Relaxed surfaces of TmZnAsO (P4/nmm)

Miller indices refer to the conventional cell with roughly a = 3.9 Å, c = 8.8 Å. A slab's termination, or an adsorbate's site, needn't be the most stable one. Unless it was free, the lattice is the bulk crystal's, which may come from another functional.

A (102) slab (8 As, 8 O, 8 Tm and 8 Zn atoms), relaxed in r2SCAN:
32
Lattice="3.8863 0 0 0 11.7376 0 0 0 25.4924" pbc="T T F"
O 0.972 3.819 7.787
Zn 0.972 9.842 7.816
As 0.972 7.32 7.855
As 2.915 11.126 8.445
Tm 2.915 4.58 8.464
Tm 0.972 1.803 8.608
Zn 2.915 8.406 8.941
O 2.915 2.591 9.237
Zn 0.972 7.255 10.398
O 0.972 1.375 10.702
As 0.972 4.769 10.953
Tm 0.972 11.006 11.324
Tm 2.915 2.138 11.416
As 2.915 8.482 11.539
O 2.915 0.052 12.029
Zn 2.915 6.017 12.016
Zn 0.972 4.59 13.476
O 0.972 10.556 13.464
As 0.972 2.126 13.953
Tm 0.972 8.47 14.076
Tm 2.915 11.34 14.169
As 2.915 5.839 14.539
O 2.915 9.233 14.791
Zn 2.915 3.353 15.094
O 0.972 8.017 16.255
Zn 0.972 2.202 16.551
Tm 2.915 8.805 16.884
Tm 0.972 6.028 17.029
As 0.972 11.22 17.048
As 2.915 3.288 17.637
Zn 2.915 0.766 17.676
O 2.915 6.789 17.706

A (103) slab (10 As, 10 O, 10 Tm and 10 Zn atoms), relaxed in r2SCAN with the first 14 atoms held:
40
Lattice="3.8863 0 0 0 14.6044 0 0 0 27.1257" pbc="T T F"
Zn 2.915 1.419 12.331
O 0.972 8.721 12.331
As 2.915 3.946 12.454
Tm 0.972 6.54 12.666
Tm 2.915 9.351 13.166
As 0.972 11.945 13.378
O 2.915 7.17 13.501
Zn 0.972 14.472 13.501
O 0.972 5.619 14.671
Zn 2.915 12.921 14.671
As 2.915 0.844 14.795
Tm 0.972 3.438 15.007
Tm 2.915 6.248 15.506
As 0.972 8.843 15.718
O 0.972 0.486 7.832
Tm 0.972 13.013 8.149
As 0.972 3.637 8.598
Tm 2.915 1.086 8.688
O 2.915 13.438 8.883
Zn 0.972 6.087 8.952
As 2.915 7.224 9.796
Zn 2.915 4.511 9.942
O 0.972 11.719 9.893
Tm 0.972 9.522 10.377
Tm 2.915 12.369 10.895
As 0.972 0.455 11.029
Zn 0.972 3.043 11.094
O 2.915 10.226 11.108
O 2.915 4.055 15.786
Zn 0.972 11.369 15.96
O 0.972 2.488 16.963
As 2.915 12.388 17.135
Zn 2.915 9.846 17.24
Tm 0.972 0.394 17.377
Tm 2.915 3.171 17.753
O 2.915 1.034 18.168
Zn 0.972 8.176 18.199
As 0.972 5.423 18.31
Zn 2.915 6.59 19.142
As 2.915 8.978 19.579

A (101) slab (6 As, 6 O, 6 Tm and 6 Zn atoms), relaxed in r2SCAN:
24
Lattice="3.8863 0 0 0 9.6157 0 0 0 25.4965" pbc="T T F"
As 0.972 5.827 7.499
Zn 2.915 7.02 8.122
O 0.972 2.621 8.403
Tm 2.915 3.601 8.755
Tm 0.972 1.034 9.825
Zn 0.972 6.716 9.868
O 2.915 1.978 10.184
As 2.915 8.326 10.395
As 0.972 4.579 11.284
Zn 2.915 6.145 11.792
O 0.972 1.323 11.958
Tm 2.915 2.282 12.349
Tm 0.972 9.096 13.147
O 2.915 0.439 13.538
Zn 0.972 5.233 13.705
As 2.915 6.799 14.213
As 0.972 3.052 15.101
O 0.972 9.4 15.313
Zn 2.915 4.663 15.629
Tm 2.915 0.729 15.671
Tm 0.972 7.778 16.742
O 2.915 8.757 17.093
Zn 0.972 4.358 17.374
As 2.915 5.551 17.998

A (001) slab (16 As, 16 O, 16 Tm and 16 Zn atoms), relaxed in r2SCAN:
64
Lattice="7.7725 0 0 0 7.7725 0 0 0 32.8908" pbc="T T F"
Zn 2.474 6.656 8.159
Zn 7.549 2.802 8.286
Zn 4.94 0.924 8.468
Zn 7.225 6.622 8.456
As 0.95 0.747 8.622
As 1.01 4.801 8.677
As 4.787 6.442 8.871
As 5.261 3.068 9.069
Tm 3.008 4.742 10.949
Tm 2.988 0.837 10.982
Tm 6.893 0.903 11.034
Tm 6.903 4.699 11.024
O 2.986 2.795 11.938
O 4.93 0.85 12.039
O 4.936 4.742 12.04
O 2.977 6.677 11.975
O 6.905 6.684 11.973
O 1.076 0.861 12.064
O 6.928 2.798 12.104
O 1.083 4.73 12.062
Tm 4.948 6.68 13.042
Tm 1.1 2.801 13.118
Tm 4.921 2.799 13.051
Tm 1.055 6.676 13.077
As 6.89 0.825 14.807
As 3.016 0.867 14.793
As 3.018 4.723 14.801
As 6.892 4.765 14.816
Zn 1.068 0.847 16.415
Zn 4.953 0.847 16.421
Zn 3.015 2.793 16.44
Zn 6.896 2.792 16.388
Zn 1.069 4.743 16.427
Zn 4.953 4.742 16.435
Zn 3.013 6.684 16.403
Zn 6.897 6.685 16.466
As 1.057 2.788 18.039
As 4.969 2.787 18.045
As 1.098 6.689 18.044
As 4.927 6.687 18.049
Tm 6.896 4.703 19.729
Tm 3.019 0.854 19.807
Tm 6.899 0.882 19.796
Tm 3.022 4.748 19.772
O 6.9 6.647 20.743
O 1.075 0.874 20.809
O 4.956 0.868 20.81
O 1.063 4.726 20.784
O 4.969 4.72 20.787
O 3.02 2.826 20.875
O 6.903 2.817 20.907
O 3.014 6.671 20.878
Tm 1.022 6.682 21.814
Tm 4.999 6.673 21.825
Tm 1.087 2.814 21.867
Tm 4.957 2.794 21.9
As 6.635 0.546 23.775
As 3.26 1.019 23.983
As 4.898 4.796 24.173
As 1.178 4.857 24.226
Zn 1.006 0.86 24.382
Zn 3.076 6.354 24.391
Zn 6.896 6.031 24.562
Zn 3.041 3.333 24.691
